Relaxed structures from a DFT study of the aqueous equilibrium [WO3(H3SiO4)]⁻ + H2O ⇌ [WO3(H2SiO4)(H2O)]²⁻ + H⁺; ligand, in any protonation state: silicate

They can include metastable forms and fragments. Learned potentials proposed many of the starting structures.

A dissolved species (6 H, 9 O, 1 Si and 1 W atoms, charge -2, singlet), relaxed in B3LYP-D4 in a continuum of water:
17
pbc="F F F"
W -0.442 1.596 0.084
O -0.153 -0.365 -0.82
Si 0.797 -1.472 -0.167
O 0.28 -1.831 1.366
O 0.793 -2.862 -1.055
O 2.381 -0.972 -0.103
O -0.935 3.216 0.551
O -2.38 1.111 -0.415
O 1.242 1.489 0.656
O -0.94 0.572 1.779
O -0.095 2.155 -1.79
H -0.204 -1.046 1.73
H 2.392 -0.043 0.211
H 1.424 -3.557 -0.817
H -1.896 0.417 1.806
H 0.198 1.408 -2.333
H -2.463 0.185 -0.684

A dissolved species (2 H, 7 O, 1 Si and 1 W atoms, charge -2, singlet), relaxed in B3LYP-D4 in a continuum of water:
11
pbc="F F F"
W 0.117 -0.772 -1.749
O 1.169 0.483 -0.236
Si -0.022 0.387 0.835
O -1.025 -0.552 -0.063
O 0.278 -0.405 2.253
O -0.617 1.883 1.201
O -1.17 -1.79 -2.436
O 1.541 -1.827 -1.824
O 0.275 0.535 -2.935
H 0.659 0.096 2.988
H -1.205 1.963 1.966

A dissolved species (2 H, 7 O, 1 Si and 1 W atoms, charge -2, singlet), relaxed in B3LYP-D4 in a continuum of water:
11
pbc="F F F"
W 1.102 0.893 0.095
O 0.01 0.272 -1.416
Si -0.861 -0.967 -0.668
O -0.065 -0.658 0.761
O -0.796 -2.393 -1.315
O -2.426 -0.404 -0.48
O 0.654 2.587 0.048
O 1.63 0.806 1.974
O 2.688 0.705 -0.625
H -3.107 -0.97 -0.87
H 1.171 0.13 2.496

A dissolved species (6 H, 9 O, 1 Si and 1 W atoms, charge -2, singlet), relaxed in B3LYP-D4 in a continuum of water:
17
pbc="F F F"
W 0.901 1.036 -0.566
O 0.068 -0.792 -0.896
Si -1.396 -1.271 -0.401
O -2.565 -0.356 -1.124
O -1.445 -1.158 1.238
O -1.799 -2.797 -0.855
O -0.728 1.74 -0.741
O 1.822 2.636 0.166
O 1.632 1.293 -2.147
O 2.509 -0.125 0.005
O 0.365 0.728 1.501
H -2.259 0.576 -1.157
H -0.777 -0.457 1.527
H -1.367 -3.533 -0.398
H 1.592 2.801 1.093
H 2.342 -0.784 0.692
H 1.106 0.465 2.064

A dissolved species (6 H, 9 O, 1 Si and 1 W atoms, charge -2, singlet), relaxed in B3LYP-D4 in a continuum of water:
17
pbc="F F F"
W -0.588 0.401 1.474
O 0.704 0.457 -0.272
Si 0.245 -0.093 -1.704
O 1.339 0.073 -2.927
O -0.125 -1.703 -1.577
O -1.051 0.76 -2.287
O 0.046 2.279 1.607
O -1.958 0.652 0.363
O -0.79 -1.59 1.067
O -1.329 0.463 3.065
O 1.187 -0.256 2.286
H -0.411 -1.889 -0.645
H -0.126 -2.096 1.558
H 0.535 2.543 0.813
H -1.664 0.915 -1.537
H 2.139 -0.471 -2.887
H 1.847 -0.445 1.604

A dissolved species (4 H, 8 O, 1 Si and 1 W atoms, charge -2, singlet), relaxed in B3LYP-D4 in a continuum of water:
14
pbc="F F F"
W -0.837 1.317 0.498
O -0.464 -0.026 -1.068
Si 0.637 -1.192 -0.954
O 0.844 -2.128 -2.288
O 0.214 -2.194 0.295
O 2.127 -0.518 -0.72
O -2.043 2.103 -0.554
O -1.256 -0.111 1.506
O -1.242 2.633 1.943
O 0.906 1.75 0.421
H 2.018 0.363 -0.293
H 0.169 -2.796 -2.474
H -0.348 -1.7 0.935
H -0.726 2.502 2.754

A dissolved species (4 H, 8 O, 1 Si and 1 W atoms, charge -2, singlet), relaxed in B3LYP-D4 in a continuum of water:
14
pbc="F F F"
W -0.858 0.583 1.44
O -0.329 0.153 -2.822
Si 0.32 -0.642 -1.511
O 1.8 -0.255 -1.109
O -0.734 -0.283 -0.297
O 0.122 -2.251 -1.915
O -1.842 -0.669 2.189
O -0.382 1.313 3.226
O 1.108 0.694 1.273
O -1.855 1.935 0.924
H 0.152 0.064 -3.658
H 0.614 -2.879 -1.367
H 0.412 1.868 3.235
H 1.472 0.369 0.392

A dissolved species (6 H, 9 O, 1 Si and 1 W atoms, charge -2, singlet), relaxed in B3LYP-D4 in a continuum of water:
17
pbc="F F F"
W 1.86 0.628 0.015
O -1.656 1.702 0.668
Si -1.502 0.444 -0.379
O -0.024 0.334 -0.969
O -1.782 -1.003 0.406
O -2.695 0.697 -1.487
O 2.154 -1.027 -1.151
O 0.907 1.529 1.268
O 0.809 -1.352 1.386
O 2.445 1.904 -1.058
O 3.306 0.162 0.943
H -2.894 -0.02 -2.106
H 1.355 -1.2 -1.668
H -2.593 -1.091 0.93
H -0.143 -1.397 1.148
H 1.199 -2.145 0.988
H -0.746 1.835 1.066

A dissolved species (4 H, 8 O, 1 Si and 1 W atoms, charge -2, singlet), relaxed in B3LYP-D4 in a continuum of water:
14
pbc="F F F"
W 0.861 -1.872 0.389
O -0.168 -0.308 0.777
Si -0.74 1.201 0.423
O -2.405 1.101 0.378
O -0.44 2.033 1.831
O -0.097 1.789 -0.894
O 0.467 -2.866 1.794
O 1.31 -0.258 -1.646
O 2.623 -1.704 0.456
O 0.359 -2.859 -0.994
H -2.783 0.838 -0.474
H -0.638 2.981 1.819
H 0.871 -0.664 -2.408
H 0.78 0.588 -1.45

A dissolved species (6 H, 9 O, 1 Si and 1 W atoms, charge -2, singlet), relaxed in B3LYP-D4 in a continuum of water:
17
pbc="F F F"
W -0.51 1.613 -0.995
O 0.975 -1.281 0.772
Si -0.601 -1.159 1.014
O -1.069 -0.932 2.592
O -1.441 -2.527 0.562
O -1.163 0.143 0.207
O 1.228 1.344 0.695
O -1.671 1.354 -2.305
O 0.708 -0.384 -1.704
O -1.192 2.963 -0.077
O 0.88 2.362 -1.834
H -0.86 -1.643 3.214
H -1.192 -2.915 -0.289
H 2.064 1.663 0.323
H 1.333 0.348 0.815
H 0.983 -0.847 -0.853
H 1.528 -0.105 -2.139

A dissolved species (4 H, 8 O, 1 Si and 1 W atoms, charge -2, singlet), relaxed in B3LYP-D4 in a continuum of water:
14
pbc="F F F"
W 0.239 -1.596 -0.275
O -0.66 1.896 -0.96
Si 0.265 1.587 0.378
O 1.112 2.952 0.718
O 1.133 0.261 0.109
O -0.665 1.365 1.726
O -0.577 -1.431 1.318
O -0.579 -0.812 -1.671
O 1.878 -2.282 -0.416
O -0.544 -3.394 -0.651
H -0.813 1.054 -1.449
H 1.548 3.408 -0.016
H -0.823 0.402 1.855
H -1.513 -3.411 -0.666

A dissolved species (2 H, 7 O, 1 Si and 1 W atoms, charge -2, singlet), relaxed in B3LYP-D4 in a continuum of water:
11
pbc="F F F"
W 1.564 -0.626 1.231
O 0.341 0.57 0.437
Si -0.827 0.925 -0.699
O -0.954 2.441 -1.065
O -0.45 0.013 -2.049
O -2.169 0.225 0.014
O 3.105 0.194 1.515
O 0.93 -1.209 2.774
O 1.833 -2.009 0.168
H -0.358 -0.941 -1.909
H -3.015 0.416 -0.418

A dissolved species (4 H, 8 O, 1 Si and 1 W atoms, charge -2, singlet), relaxed in B3LYP-D4 in a continuum of water:
14
pbc="F F F"
W 1.242 -0.642 -0.773
O -2.23 0.355 -0.069
Si -1.113 0.536 1.139
O -0.434 2.042 1.123
O 0.037 -0.569 0.944
O -1.922 0.5 2.568
O 2.051 -2.063 -0.058
O -0.266 -0.893 -1.715
O 1.738 1.039 -0.379
O 2.425 -0.599 -2.382
H -1.813 -0.086 -0.843
H 0.409 2.014 0.616
H -2.587 -0.193 2.693
H 2.464 -1.439 -2.864

A dissolved species (2 H, 7 O, 1 Si and 1 W atoms, charge -2, singlet), relaxed in B3LYP-D4 in a continuum of water:
11
pbc="F F F"
W 0.606 1.898 0.014
O -1.055 -1.376 -1.149
Si -0.626 -1.282 0.464
O -0.138 0.305 0.689
O 0.764 -2.196 0.534
O -1.704 -1.741 1.501
O 0.585 3.138 1.274
O -0.331 2.466 -1.372
O 2.273 1.626 -0.503
H -1.865 -0.91 -1.403
H 1.49 -1.927 -0.049

A dissolved species (4 H, 8 O, 1 Si and 1 W atoms, charge -2, singlet), relaxed in B3LYP-D4 in a continuum of water:
14
pbc="F F F"
W -1.166 -1.132 0.026
O 0.602 2.963 0.142
Si 1.081 1.422 -0.268
O -0.282 0.519 -0.509
O 2.025 0.686 0.767
O 1.751 1.755 -1.755
O -1.351 -1.777 -1.6
O -1.53 -2.879 0.934
O 0.422 -1.36 1.156
O -2.668 -0.381 0.55
H 0.185 3.057 1.01
H 2.199 1.014 -2.189
H -2.374 -3.269 0.659
H 1.107 -0.619 1.077

A dissolved species (2 H, 7 O, 1 Si and 1 W atoms, charge -2, singlet), relaxed in B3LYP-D4 in a continuum of water:
11
pbc="F F F"
W -1.156 -0.163 -0.496
O 0.57 0.496 -1.199
Si 1.435 0.62 0.242
O 2.092 1.999 0.592
O 0.096 0.104 1.091
O 2.53 -0.647 0.246
O -2.19 1.006 -1.29
O -1.256 -1.675 -1.369
O -2.33 -0.578 1.03
H 3.448 -0.384 0.402
H -3.239 -0.778 0.751

A dissolved species (2 H, 7 O, 1 Si and 1 W atoms, charge -2, singlet), relaxed in B3LYP-D4 in a continuum of water:
11
pbc="F F F"
W -1.019 0.261 -0.71
O -0.673 0.194 1.234
Si 1.008 0.068 1.219
O 0.998 0.13 -0.447
O 1.366 -1.511 1.647
O 1.832 1.124 2.03
O -2.091 -1.116 -0.839
O -1.984 1.721 -0.737
O -0.356 0.316 -2.565
H 1.997 -1.596 2.375
H -1.077 0.408 -3.208

A dissolved species (6 H, 9 O, 1 Si and 1 W atoms, charge -2, singlet), relaxed in B3LYP-D4 in a continuum of water:
17
pbc="F F F"
W 0.474 0.299 -1.359
O 1.061 -0.248 0.429
Si 0.473 0.117 1.933
O 0.592 1.776 2.068
O -0.986 -0.479 2.114
O 1.569 -0.379 3.08
O -1.628 -0.497 -0.372
O 2.027 0.62 -2.094
O -0.1 1.881 -0.794
O 0.42 -1.672 -1.823
O -0.736 0.481 -2.934
H 1.442 -1.273 3.427
H 0.353 2.211 1.227
H -1.485 -0.523 0.648
H -0.381 -2.146 -1.559
H -2.328 0.156 -0.523
H -0.766 -0.325 -3.47

A dissolved species with 12 outer waters (30 H, 21 O, 1 Si and 1 W atoms, charge -2, singlet), relaxed in B3LYP-D4 in a continuum of water:
53
pbc="F F F"
W 0.151 0.303 0.257
O -0.198 -1.8 -0.278
Si 0.724 -3.031 0.178
O 1.047 -2.923 1.792
O 0.041 -4.509 -0.11
O 2.131 -3.09 -0.682
O 0.01 2 0.67
O -1.938 0.214 0.153
O 1.893 0.017 0.332
O -0.04 -0.431 2.122
O 0.185 0.509 -1.723
H 0.737 -2.046 2.133
H 2.169 -2.431 -1.428
H -0.746 -4.737 0.406
H -0.941 -0.556 2.501
H -0.619 0.349 -2.267
H -2.289 -0.677 0.015
O 2.107 -1.218 -2.642
H 1.794 -1.571 -3.488
H 1.401 -0.583 -2.351
O -3.399 1.391 2.043
H -4.324 1.375 1.758
H -2.883 0.997 1.283
O 1.373 0.86 4.02
H 1.662 0.186 4.653
H 0.838 0.361 3.344
O 2.9 4.101 1.33
H 3.067 3.174 1.635
H 3.717 4.577 1.538
O 3.318 1.509 2.14
H 2.91 0.974 1.418
H 2.712 1.336 2.898
O -3.113 1.8 -1.691
H -2.71 1.262 -0.958
H -2.838 1.294 -2.482
O -2.448 -0.735 3.479
H -2.939 -1.528 3.217
H -2.927 0.015 3.048
O -1.948 -0.053 -3.434
H -1.632 -0.17 -4.341
H -2.044 -0.967 -3.052
O -1.704 4.132 -1.723
H -2.243 3.297 -1.72
H -2.145 4.711 -2.362
O 4.484 -2.556 0.685
H 3.647 -2.77 0.212
H 4.991 -3.38 0.666
O -2.083 -2.366 -2.07
H -1.818 -3.181 -2.521
H -1.357 -2.183 -1.406
O 0.757 3.076 -2.596
H -0.073 3.521 -2.317
H 0.631 2.149 -2.286

A dissolved species with 12 outer waters (30 H, 21 O, 1 Si and 1 W atoms, charge -2, singlet), relaxed in B3LYP-D4 in a continuum of water:
53
pbc="F F F"
W -0.618 1.322 -0.744
O -0.32 -0.774 -1.318
Si 0.563 -1.807 -0.474
O -0.168 -2.068 0.991
O 0.741 -3.254 -1.227
O 2.092 -1.198 -0.246
O -1.127 2.958 -0.312
O -2.542 0.82 -1.2
O 1.112 1.303 -0.28
O -1.037 0.495 1.073
O -0.313 1.644 -2.635
H -0.631 -1.222 1.233
H 2.033 -0.212 -0.193
H 1.372 -3.891 -0.79
H -1.964 0.62 1.376
H 0.37 1.082 -3.078
H -2.694 -0.035 -1.637
O 1.193 -2.598 -3.9
H 1.07 -2.936 -2.983
H 1.977 -3.058 -4.234
O 0.457 4.543 1.394
H 1.2 3.933 1.585
H -0.114 4.025 0.787
O -3.356 3.623 1.093
H -3.231 4.403 1.653
H -2.503 3.489 0.612
O 0.69 0.726 3.189
H 1.392 1.316 2.845
H 0.05 0.66 2.434
O 2.46 -4.775 0.194
H 3.189 -5.154 -0.32
H 2.884 -4.095 0.779
O -3.591 1.058 2.078
H -3.529 1.049 3.045
H -3.568 2.014 1.831
O 3.455 -2.655 1.661
H 3.128 -2.045 0.96
H 2.827 -2.472 2.397
O 1.656 0.137 -3.847
H 2.441 0.257 -3.293
H 1.493 -0.838 -3.838
O 2.368 2.478 1.759
H 2.006 2.035 0.946
H 3.33 2.496 1.649
O 1.321 -1.983 3.349
H 0.778 -2.199 2.558
H 1.217 -1.003 3.395
O -2.326 -1.658 -2.817
H -1.516 -1.41 -2.292
H -2.644 -2.476 -2.408
O -4.691 2.461 -1.171
H -3.92 1.837 -1.216
H -4.464 3.03 -0.413

A dissolved species with 12 outer waters (26 H, 19 O, 1 Si and 1 W atoms, charge -2, singlet), relaxed in B3LYP-D4 in a continuum of water:
47
pbc="F F F"
W 0.433 0.072 -1.193
O 0.757 1.386 0.556
Si -0.731 1.21 1.175
O -1.282 0.125 0.093
O -0.806 0.528 2.678
O -1.49 2.662 1.214
O -0.168 -1.395 -1.989
O 2.188 0.063 -1.474
O -0.124 1.376 -2.262
H -0.747 1.092 3.463
H -2.351 2.729 1.654
O 1.399 -2.661 -3.901
H 2.269 -2.515 -3.468
H 0.775 -2.238 -3.268
O 2.083 3.694 0.249
H 3.019 3.477 0.367
H 1.603 2.834 0.39
O 2.505 -3.741 -0.366
H 1.985 -2.98 -0.016
H 3.065 -4.02 0.375
O 1.118 -1.506 0.536
H 1.817 -1.055 1.073
H 0.471 -1.84 1.205
O 3.672 -2.079 -2.295
H 3.203 -1.259 -2.001
H 3.398 -2.742 -1.623
O -2.469 2.879 -2.259
H -1.622 2.382 -2.284
H -3.068 2.269 -1.78
O -3.756 0.739 -0.943
H -4.269 0.595 -0.122
H -2.843 0.486 -0.669
O 2.82 0.209 1.829
H 2.694 0.253 2.789
H 2.117 0.795 1.449
O -0.548 -2.209 2.618
H -0.637 -1.263 2.875
H -0.1 -2.648 3.356
O -2.783 -1.974 0.911
H -2.213 -2.335 1.616
H -2.219 -1.251 0.537
O 1.371 3.707 -2.476
H 0.834 2.882 -2.459
H 1.68 3.788 -1.547
O -4.709 -0.134 1.627
H -4.034 -0.843 1.483
H -4.306 0.459 2.279

A dissolved species with 12 outer waters (26 H, 19 O, 1 Si and 1 W atoms, charge -2, singlet), relaxed in B3LYP-D4 in a continuum of water:
47
pbc="F F F"
W -0.617 -0.203 -1.359
O 0.036 1.442 -0.163
Si -1.046 1.23 1.036
O -1.737 -0.09 0.341
O -0.391 0.947 2.51
O -2.108 2.455 1.215
O -1.472 -1.754 -1.692
O 1.084 -0.702 -1.552
O -1.091 0.811 -2.722
H 0.292 0.216 2.586
H -2.118 3.034 2.029
O 1.394 -0.993 2.702
H 1.984 -0.969 1.899
H 1.984 -0.838 3.455
O -0.463 -3.164 -3.89
H 0.386 -3.39 -3.467
H -0.908 -2.638 -3.189
O -4.164 -2.142 -1.739
H -3.184 -2.003 -1.733
H -4.313 -2.789 -2.444
O 1.711 -3.382 -1.845
H 1.542 -2.411 -1.801
H 0.963 -3.753 -1.321
O -2.319 4.337 -0.889
H -1.676 4.048 -1.574
H -2.244 3.666 -0.179
O -0.613 -4.01 -0.427
H -1.01 -3.206 -0.848
H -1.11 -4.755 -0.796
O -0.52 3.484 -2.876
H -0.676 2.509 -2.843
H 0.38 3.598 -2.535
O 2.907 -0.878 0.476
H 3.369 -1.733 0.316
H 2.246 -0.817 -0.257
O -2.15 4.031 3.367
H -1.946 4.942 3.106
H -1.348 3.712 3.853
O 3.926 -3.373 -0.229
H 3.811 -4.035 0.47
H 3.138 -3.485 -0.821
O 2.621 1.998 0.464
H 1.676 1.837 0.217
H 2.982 1.096 0.546
O 0.002 2.788 4.488
H 0.852 3.229 4.337
H -0.06 2.1 3.78
